Relaxed point defects in ZnSnAsP (I212121)

Each is one defect in a periodic cell, named by the atoms that it adds and removes. Nearby atoms may have rearranged, and its site needn't be the most stable one. Unless it was free, the lattice is the bulk crystal's, which may come from another functional.

One interstitial Zn atom (As12P12Sn12Zn13, charge +2), relaxed in HSE06:
49
Lattice="-2.8685 -8.6489 -5.7786 2.8685 -8.6489 5.7786 -11.4738 0 0" pbc="T T T"
Zn -2.882 -7.188 -4.459
Sn -11.49 -10.118 -4.365
Sn -5.724 -9.927 -4.387
Zn -8.63 -7.204 -4.434
As -7.26 -11.533 -2.941
As -1.591 -11.546 -2.897
As -9.907 -8.67 -2.919
As -4.122 -8.614 -2.87
As -7.358 -5.75 -2.909
As -1.588 -5.799 -2.886
Sn -5.818 -7.243 -1.494
Sn -11.486 -12.99 -1.445
Zn -2.877 -10.124 -1.361
Sn -11.479 -7.239 -1.437
Zn -2.888 -4.348 -1.408
Sn -5.759 -12.98 -1.297
Zn -8.688 -10.055 -1.315
Zn -8.629 -4.332 -1.337
P -4.356 -17.174 -0.05
P -10.058 -17.232 0.013
P -7.223 -14.516 0.021
P -1.449 -14.488 -0.016
P -10.047 -11.492 -0.017
P -4.292 -11.446 0.02
P -1.417 -8.791 -0.027
P -7.185 -8.747 -0.011
P -4.322 -5.785 0
P -10.069 -5.705 -0.02
P -7.184 -2.986 -0.002
P -1.451 -2.885 -0.03
Zn -5.765 -10.114 1.337
Zn 0.003 -10.139 1.329
Zn -5.818 -4.384 1.333
Zn 0.039 -4.295 1.313
Sn -8.64 -12.99 1.437
Sn -2.873 -12.99 1.427
Sn -2.91 -7.396 1.418
Sn -8.622 -7.205 1.399
Zn -2.874 -4.337 1.402
As 1.267 -8.66 2.843
As -7.029 -11.568 2.869
As -1.303 -11.548 2.885
As -4.504 -8.717 2.928
As -7.042 -5.804 2.897
As -1.375 -5.778 2.856
Sn -8.555 -10.048 4.27
Sn -2.88 -10.132 4.357
Zn -5.764 -7.228 4.442
Zn 0.059 -7.247 4.438

One interstitial Zn atom (As12P12Sn12Zn13, charge +1, atomic moments summing to 0.6 μB), relaxed in HSE06:
49
Lattice="-2.8685 -8.6489 -5.7786 2.8685 -8.6489 5.7786 -11.4738 0 0" pbc="T T T"
Zn -2.871 -7.209 -4.459
Sn -11.491 -10.106 -4.372
Sn -5.741 -9.969 -4.389
Zn -8.632 -7.216 -4.432
As -1.591 -11.552 -2.91
As -7.302 -11.508 -2.886
As -9.913 -8.672 -2.909
As -4.139 -8.638 -2.896
As -7.348 -5.787 -2.904
As -1.597 -5.788 -2.9
Sn -5.803 -7.271 -1.458
Sn -11.496 -13.003 -1.447
Zn -2.878 -10.123 -1.378
Sn -11.485 -7.226 -1.446
Zn -8.622 -4.336 -1.362
Zn -2.887 -4.341 -1.406
Sn -5.753 -12.976 -1.309
Zn -8.704 -10.083 -1.309
P -10.012 -17.194 -0.004
P -4.361 -17.193 -0.046
P -7.208 -14.496 0.031
P -1.449 -14.506 -0.008
P -10.076 -11.502 -0.005
P -4.284 -11.45 0.018
P -7.218 -8.772 -0.011
P -1.419 -8.784 -0.04
P -10.059 -5.703 -0.031
P -4.309 -5.745 -0.012
P -7.189 -2.981 -0.009
P -1.456 -2.922 -0.041
Zn -5.771 -10.113 1.326
Zn 0 -10.118 1.337
Zn -5.797 -4.355 1.342
Zn 0.025 -4.321 1.314
Sn -8.635 -12.975 1.444
Sn -2.878 -13.005 1.434
Sn -2.893 -7.355 1.404
Sn -8.626 -7.219 1.393
Zn -2.877 -4.332 1.432
As -7.028 -11.545 2.874
As -1.307 -11.542 2.878
As -4.498 -8.696 2.899
As 1.278 -8.652 2.854
As -7.045 -5.796 2.88
As -1.334 -5.804 2.89
Sn -2.893 -10.125 4.342
Sn -8.556 -10.031 4.31
Zn 0.039 -7.255 4.449
Zn -5.73 -7.195 4.424

One interstitial Zn atom (As12P12Sn12Zn13), relaxed in HSE06:
49
Lattice="-2.8685 -8.6489 -5.7786 2.8685 -8.6489 5.7786 -11.4738 0 0" pbc="T T T"
Zn -2.83 -7.238 -4.469
Sn -11.465 -10.099 -4.39
Sn -5.732 -9.991 -4.396
Zn -8.605 -7.222 -4.424
As -1.555 -11.563 -2.924
As -9.898 -8.674 -2.906
As -4.116 -8.667 -2.928
As -7.292 -5.833 -2.894
As -1.577 -5.784 -2.918
As -7.303 -11.481 -2.844
Sn -11.467 -7.219 -1.452
Sn -11.476 -13.02 -1.442
Zn -2.848 -10.13 -1.399
Sn -5.718 -7.286 -1.401
Zn -8.581 -4.355 -1.395
Zn -2.843 -4.32 -1.42
Sn -5.718 -12.967 -1.32
Zn -8.701 -10.098 -1.298
P -1.395 -8.785 -0.05
P -9.941 -17.161 -0.03
P -4.346 -17.202 -0.047
P -7.161 -14.479 0.035
P -1.42 -14.533 -0.005
P -10.072 -11.514 0.005
P -4.25 -11.448 0.016
P -7.218 -8.793 -0.021
P -10.025 -5.702 -0.043
P -4.235 -5.666 0.02
P -7.167 -2.987 -0.02
P -1.429 -2.947 -0.043
Zn -5.762 -10.113 1.311
Zn 0.024 -10.105 1.342
Zn 0.047 -4.349 1.317
Sn -8.602 -12.97 1.441
Sn -2.859 -13.027 1.43
Sn -2.843 -7.32 1.395
Sn -8.601 -7.238 1.378
Zn -5.757 -4.319 1.364
Zn -2.824 -4.307 1.452
As -6.997 -11.539 2.871
As -1.294 -11.54 2.866
As -4.462 -8.684 2.867
As 1.321 -8.656 2.86
As -7.023 -5.795 2.864
As -1.272 -5.823 2.92
Sn -2.879 -10.121 4.334
Sn -8.518 -10.027 4.339
Zn -5.662 -7.167 4.401
Zn 0.056 -7.276 4.456
